Relaxed surfaces of PbSn3Te4 (Pm-3m)

Miller indices refer to the conventional cell with roughly a = 6.5 Å. A slab's termination, or an adsorbate's site, needn't be the most stable one. Unless it was free, the lattice is the bulk crystal's, which may come from another functional.

A (110) slab (2 Pb, 6 Sn and 8 Te atoms), relaxed in RPBE:
16
Lattice="6.5316 0 0 0 9.237 0 0 0 23.657" pbc="T T F"
Te 0 2.252 7.121
Sn 3.266 2.315 7.493
Te 3.266 0.067 9.435
Sn 0 0.321 9.395
Pb 0 4.354 9.392
Te 3.266 4.589 9.447
Sn 3.266 2.299 11.488
Te 0 2.276 11.675
Te 0 6.894 11.982
Sn 3.266 6.917 12.169
Te 3.266 4.685 14.222
Te 3.266 9.208 14.21
Sn 0 4.94 14.262
Pb 0 8.972 14.265
Sn 3.266 6.934 16.164
Te 0 6.871 16.536

A (110) slab with O added as an adsorbate (1 O, 2 Pb, 6 Sn and 8 Te atoms), relaxed in RPBE with the first 10 atoms held:
17
Lattice="6.5316 0 0 0 9.237 0 0 0 23.657" pbc="T T F"
Te 0 2.252 5.871
Sn 3.266 2.315 6.243
Sn 0 0.321 8.145
Pb 0 4.354 8.142
Te 3.266 0.067 8.185
Te 3.266 4.589 8.197
Sn 3.266 2.299 10.238
Te 0 2.276 10.425
Te 0 6.894 10.732
Sn 3.266 6.917 10.919
Te 3.335 4.65 12.979
Pb 6.347 9.006 13.046
Te 3.247 9.201 12.977
Sn 6.314 4.933 13.058
Sn 2.544 6.902 14.787
Te 6.098 6.908 15.449
O 4.116 6.932 16.015

A (110) slab (2 Pb, 6 Sn and 8 Te atoms), relaxed in RPBE with the first 10 atoms held:
16
Lattice="6.5316 0 0 0 9.237 0 0 0 23.657" pbc="T T F"
Te 0 2.252 5.871
Sn 3.266 2.315 6.243
Sn 0 0.321 8.145
Pb 0 4.354 8.142
Te 3.266 0.067 8.185
Te 3.266 4.589 8.197
Sn 3.266 2.299 10.238
Te 0 2.276 10.425
Te 0 6.894 10.732
Sn 3.266 6.917 10.919
Te 3.285 4.661 12.981
Sn 6.482 4.914 13.008
Pb 6.491 8.985 13.034
Te 3.262 9.195 12.997
Sn 3.171 6.912 14.963
Te 0.052 6.868 15.306

A (110) slab with CO added as an adsorbate (1 C, 1 O, 2 Pb, 6 Sn and 8 Te atoms), relaxed in RPBE with the first 10 atoms held:
18
Lattice="6.5316 0 0 0 9.237 0 0 0 23.657" pbc="T T F"
Te 0 2.252 5.871
Sn 3.266 2.315 6.243
Sn 0 0.321 8.145
Pb 0 4.354 8.142
Te 3.266 0.067 8.185
Te 3.266 4.589 8.197
Sn 3.266 2.299 10.238
Te 0 2.276 10.425
Te 0 6.894 10.732
Sn 3.266 6.917 10.919
Te 3.279 4.664 12.986
Sn 6.497 4.917 13.017
Pb 6.514 8.993 13.021
Te 3.261 9.199 12.986
Sn 3.183 6.919 14.961
Te 0.036 6.875 15.303
C 3.838 5.804 19.217
O 4.346 6.273 20.124

A (110) slab with H added as an adsorbate (1 H, 2 Pb, 6 Sn and 8 Te atoms), relaxed in RPBE with the first 10 atoms held:
17
Lattice="6.5316 0 0 0 9.237 0 0 0 23.657" pbc="T T F"
Te 0 2.252 5.871
Sn 3.266 2.315 6.243
Sn 0 0.321 8.145
Pb 0 4.354 8.142
Te 3.266 0.067 8.185
Te 3.266 4.589 8.197
Sn 3.266 2.299 10.238
Te 0 2.276 10.425
Te 0 6.894 10.732
Sn 3.266 6.917 10.919
Te 3.286 0.056 12.947
Te 3.243 4.601 12.987
Sn 0.097 4.897 13.01
Pb 0.075 9.018 12.999
Sn 3.763 6.931 14.737
Te 0.055 6.865 15.362
H 2.7 6.879 16.196

A (110) slab with H added as an adsorbate (1 H, 2 Pb, 6 Sn and 8 Te atoms), relaxed in RPBE with the first 10 atoms held:
17
Lattice="6.5316 0 0 0 9.237 0 0 0 23.657" pbc="T T F"
Te 0 2.252 5.871
Sn 3.266 2.315 6.243
Sn 0 0.321 8.145
Pb 0 4.354 8.142
Te 3.266 0.067 8.185
Te 3.266 4.589 8.197
Sn 3.266 2.299 10.238
Te 0 2.276 10.425
Te 0 6.894 10.732
Sn 3.266 6.917 10.919
Te 3.29 0.018 12.888
Te 3.249 4.628 13.014
Sn 6.479 4.947 13.019
Pb 6.511 9.069 12.968
Sn 2.976 6.71 15.045
Te 0.026 6.968 15.275
H 3.222 5.802 16.57

A (110) slab with H added as an adsorbate (1 H, 2 Pb, 6 Sn and 8 Te atoms, net moment 0.3 μB), relaxed in RPBE with the first 10 atoms held:
17
Lattice="6.5316 0 0 0 9.237 0 0 0 23.657" pbc="T T F"
Te 0 2.252 5.871
Sn 3.266 2.315 6.243
Sn 0 0.321 8.145
Pb 0 4.354 8.142
Te 3.266 0.067 8.185
Te 3.266 4.589 8.197
Sn 3.266 2.299 10.238
Te 0 2.276 10.425
Te 0 6.894 10.732
Sn 3.266 6.917 10.919
Te 3.181 4.593 12.878
Sn 0.11 4.856 12.962
Pb 0.085 8.98 13.023
Te 3.333 9.212 13.033
Sn 3.629 7.097 15.046
Te 0.038 6.793 15.273
H 3.418 8.028 16.565

A (110) slab with H added as an adsorbate (1 H, 2 Pb, 6 Sn and 8 Te atoms), relaxed in RPBE with the first 10 atoms held:
17
Lattice="6.5316 0 0 0 9.237 0 0 0 23.657" pbc="T T F"
Te 0 2.252 5.871
Sn 3.266 2.315 6.243
Sn 0 0.321 8.145
Pb 0 4.354 8.142
Te 3.266 0.067 8.185
Te 3.266 4.589 8.197
Sn 3.266 2.299 10.238
Te 0 2.276 10.425
Te 0 6.894 10.732
Sn 3.266 6.917 10.919
Sn 6.383 4.639 12.644
Te 3.26 0.015 12.925
Pb 0.001 9.143 13.023
Te 3.355 4.762 13.085
H 0.05 5.785 14.412
Sn 3.342 7.095 15.012
Te 6.415 7.267 15.513
